Relaxed structures from a DFT study of Ti(HCl)(NH)Cl2 adsorbed on N/Ti-terminated TiN(100)

They can include metastable forms and reference structures, such as a clean host or a free molecule. Learned potentials proposed many of the starting structures, and made any amorphous part.

A slab (Cl3H2N49Ti49), relaxed in rev-vdW-DF2 with the first 48 atoms held:
103
Lattice="10.7848 0 0 -4.148 9.9552 0 0 0 25" pbc="T T F"
N 0.01 0 6
Ti 2.084 0.415 6
N 4.158 0.83 6
Ti 6.232 1.244 6
N 8.306 1.659 6
Ti -0.405 2.074 6
N 1.669 2.489 6
Ti 3.743 2.904 6
N 5.817 3.318 6
Ti 7.891 3.733 6
N -0.82 4.148 6
Ti 1.254 4.563 6
N 3.328 4.978 6
Ti 5.402 5.392 6
N 7.476 5.807 6
Ti -1.234 6.222 6
N 0.84 6.637 6
Ti 2.914 7.052 6
N 4.988 7.466 6
Ti 7.062 7.881 6
N -1.649 8.296 6
Ti 0.425 8.711 6
N 2.499 9.126 6
Ti 4.573 9.54 6
Ti 0.01 0 8.115
N 2.084 0.415 8.115
Ti 4.158 0.83 8.115
N 6.232 1.244 8.115
Ti 8.306 1.659 8.115
N -0.405 2.074 8.115
Ti 1.669 2.489 8.115
N 3.743 2.904 8.115
Ti 5.817 3.318 8.115
N 7.891 3.733 8.115
Ti -0.82 4.148 8.115
N 1.254 4.563 8.115
Ti 3.328 4.978 8.115
N 5.402 5.392 8.115
Ti 7.476 5.807 8.115
N -1.234 6.222 8.115
Ti 0.84 6.637 8.115
N 2.914 7.052 8.115
Ti 4.988 7.466 8.115
N 7.062 7.881 8.115
Ti -1.649 8.296 8.115
N 0.425 8.711 8.115
Ti 2.499 9.126 8.115
N 4.573 9.54 8.115
N 0.01 0.002 10.237
Ti 2.084 0.438 10.219
N 4.158 0.831 10.237
Ti 6.224 1.245 10.207
N 8.308 1.659 10.24
Ti -0.387 2.101 10.219
Ti 3.711 2.919 10.227
N 5.82 3.319 10.238
Ti 7.928 3.744 10.227
Ti 5.387 5.388 10.217
N 7.48 5.807 10.239
Ti -1.203 6.199 10.22
Ti 2.898 7.034 10.228
N 4.986 7.465 10.236
Ti 7.066 7.873 10.207
N -1.648 8.295 10.239
Ti 0.429 8.691 10.222
N 2.499 9.125 10.238
Ti 4.572 9.538 10.21
N 1.666 2.498 10.258
N -0.817 4.148 10.258
N 3.314 4.975 10.255
N 0.841 6.63 10.26
Ti 1.234 4.562 10.399
Ti 4.176 0.823 12.223
Ti 8.304 1.64 12.226
Ti 5.834 3.304 12.219
Ti 7.464 5.822 12.223
Ti 4.994 7.485 12.222
Ti -1.667 8.308 12.222
Ti 2.514 9.138 12.228
Ti 6.633 9.937 12.221
N -0.414 2.036 12.331
Ti 1.686 2.407 12.328
Ti 3.41 4.995 12.294
N -1.258 6.251 12.322
Ti 0.83 6.725 12.348
N 0.422 8.744 12.348
N 2.087 0.391 12.352
N 6.236 1.243 12.375
N 3.761 2.897 12.363
N 7.857 3.724 12.373
Ti -0.9 4.13 12.422
N 5.42 5.399 12.355
N 2.933 7.066 12.365
N 7.061 7.882 12.376
N 4.575 9.54 12.379
N 1.244 4.564 12.502
Ti 0.96 4.559 14.449
N -0.789 4.147 14.472
Cl 0.863 6.861 14.941
Cl 1.815 2.319 15.009
H -1.573 4.037 15.12
Cl 3.699 4.838 15.105
H 3.234 3.534 15.156

A slab (Cl3H2N49Ti49), relaxed in rev-vdW-DF2 with the first 48 atoms held:
103
Lattice="10.7848 0 0 -4.148 9.9552 0 0 0 25" pbc="T T F"
N 0.01 0 6
Ti 2.084 0.415 6
N 4.158 0.83 6
Ti 6.232 1.244 6
N 8.306 1.659 6
Ti -0.405 2.074 6
N 1.669 2.489 6
Ti 3.743 2.904 6
N 5.817 3.318 6
Ti 7.891 3.733 6
N -0.82 4.148 6
Ti 1.254 4.563 6
N 3.328 4.978 6
Ti 5.402 5.392 6
N 7.476 5.807 6
Ti -1.234 6.222 6
N 0.84 6.637 6
Ti 2.914 7.052 6
N 4.988 7.466 6
Ti 7.062 7.881 6
N -1.649 8.296 6
Ti 0.425 8.711 6
N 2.499 9.126 6
Ti 4.573 9.54 6
Ti 0.01 0 8.115
N 2.084 0.415 8.115
Ti 4.158 0.83 8.115
N 6.232 1.244 8.115
Ti 8.306 1.659 8.115
N -0.405 2.074 8.115
Ti 1.669 2.489 8.115
N 3.743 2.904 8.115
Ti 5.817 3.318 8.115
N 7.891 3.733 8.115
Ti -0.82 4.148 8.115
N 1.254 4.563 8.115
Ti 3.328 4.978 8.115
N 5.402 5.392 8.115
Ti 7.476 5.807 8.115
N -1.234 6.222 8.115
Ti 0.84 6.637 8.115
N 2.914 7.052 8.115
Ti 4.988 7.466 8.115
N 7.062 7.881 8.115
Ti -1.649 8.296 8.115
N 0.425 8.711 8.115
Ti 2.499 9.126 8.115
N 4.573 9.54 8.115
Ti 2.059 0.387 10.227
N 4.154 0.829 10.24
Ti 6.24 1.24 10.208
N 8.307 1.657 10.238
Ti -0.402 2.044 10.221
N 1.669 2.486 10.239
Ti 3.744 2.904 10.213
N 5.817 3.32 10.239
Ti 7.889 3.757 10.22
N -0.82 4.147 10.24
Ti 1.247 4.568 10.208
N 3.33 4.978 10.239
Ti 5.419 5.418 10.224
Ti -1.267 6.244 10.224
N 0.838 6.637 10.238
Ti 2.936 7.058 10.219
Ti 0.402 8.703 10.219
N 2.502 9.126 10.239
Ti 4.613 9.52 10.227
N 7.474 5.815 10.26
N 4.996 7.467 10.26
N -1.658 8.295 10.26
N -4.136 9.948 10.255
Ti 7.062 7.881 10.399
Ti 4.166 0.848 12.227
Ti 8.288 1.667 12.22
Ti 1.683 2.503 12.223
Ti 5.802 3.306 12.228
Ti -0.802 4.142 12.224
Ti 3.322 4.959 12.227
Ti 0.853 6.623 12.223
Ti 2.486 9.138 12.223
N 2.1 0.443 12.347
N 7.896 3.699 12.339
N 5.383 5.366 12.339
N -1.21 6.206 12.336
N 2.884 7.043 12.338
N 0.456 8.718 12.338
N 4.551 9.558 12.343
Ti -0.002 0.064 12.401
N 6.23 1.245 12.376
N -0.408 2.1 12.359
N 3.742 2.903 12.38
N 1.256 4.561 12.375
Ti 7.491 5.726 12.363
Ti 4.912 7.448 12.359
Ti -1.573 8.311 12.359
N 7.064 7.87 12.462
Ti 7.06 7.891 14.402
N 6.656 9.906 14.572
Cl 7.523 5.579 14.887
Cl 4.765 7.489 14.893
Cl -1.452 8.405 14.894
H 9.907 0.196 15.001
H 0.751 0.521 15.003

A slab (Cl3H2N49Ti49), relaxed in rev-vdW-DF2 with the first 48 atoms held:
103
Lattice="10.7848 0 0 -4.148 9.9552 0 0 0 25" pbc="T T F"
N 0.01 0 6
Ti 2.084 0.415 6
N 4.158 0.83 6
Ti 6.232 1.244 6
N 8.306 1.659 6
Ti -0.405 2.074 6
N 1.669 2.489 6
Ti 3.743 2.904 6
N 5.817 3.318 6
Ti 7.891 3.733 6
N -0.82 4.148 6
Ti 1.254 4.563 6
N 3.328 4.978 6
Ti 5.402 5.392 6
N 7.476 5.807 6
Ti -1.234 6.222 6
N 0.84 6.637 6
Ti 2.914 7.052 6
N 4.988 7.466 6
Ti 7.062 7.881 6
N -1.649 8.296 6
Ti 0.425 8.711 6
N 2.499 9.126 6
Ti 4.573 9.54 6
Ti 0.01 0 8.115
N 2.084 0.415 8.115
Ti 4.158 0.83 8.115
N 6.232 1.244 8.115
Ti 8.306 1.659 8.115
N -0.405 2.074 8.115
Ti 1.669 2.489 8.115
N 3.743 2.904 8.115
Ti 5.817 3.318 8.115
N 7.891 3.733 8.115
Ti -0.82 4.148 8.115
N 1.254 4.563 8.115
Ti 3.328 4.978 8.115
N 5.402 5.392 8.115
Ti 7.476 5.807 8.115
N -1.234 6.222 8.115
Ti 0.84 6.637 8.115
N 2.914 7.052 8.115
Ti 4.988 7.466 8.115
N 7.062 7.881 8.115
Ti -1.649 8.296 8.115
N 0.425 8.711 8.115
Ti 2.499 9.126 8.115
N 4.573 9.54 8.115
N 0.01 0.001 10.241
Ti 2.11 0.426 10.221
Ti -0.418 2.074 10.222
N 1.669 2.488 10.237
Ti 3.756 2.874 10.216
Ti 7.893 3.719 10.22
N -0.818 4.149 10.236
Ti 1.255 4.553 10.209
N 3.327 4.982 10.24
Ti 5.405 5.392 10.211
N 7.476 5.806 10.236
Ti -1.239 6.219 10.213
N 0.838 6.64 10.241
Ti 2.911 7.095 10.229
N 4.985 7.472 10.239
Ti 7.051 7.879 10.209
N -1.647 8.297 10.24
Ti 0.442 8.742 10.22
Ti 4.542 9.555 10.22
N 4.166 0.831 10.26
N 8.3 1.658 10.262
N 5.819 3.306 10.258
N 2.498 9.125 10.256
Ti 6.234 1.211 10.398
Ti 1.661 2.503 12.225
Ti 5.804 3.39 12.249
Ti -0.815 4.166 12.227
Ti 3.313 4.984 12.222
Ti 7.487 5.816 12.226
Ti 0.825 6.629 12.226
Ti 5.003 7.461 12.228
Ti -1.659 8.28 12.225
Ti -4.122 9.946 12.223
Ti 4.086 0.824 12.35
Ti 8.379 1.686 12.34
N 3.737 2.927 12.346
N 7.893 3.757 12.35
N 0.392 8.687 12.331
N 4.61 9.536 12.33
N 2.06 0.41 12.351
N -0.381 2.083 12.354
N 1.254 4.567 12.377
N 5.404 5.395 12.382
N -1.236 6.225 12.381
N 2.919 7.015 12.365
N 7.062 7.882 12.377
Ti 2.513 9.063 12.426
N 6.235 1.242 12.519
N 2.497 9.127 14.449
Ti 6.277 0.935 14.505
Cl 3.961 1.049 14.939
Cl 8.381 1.966 14.957
H 2.578 8.388 15.153
H 7.603 1.207 17.265
Cl 6.344 0.896 17.377
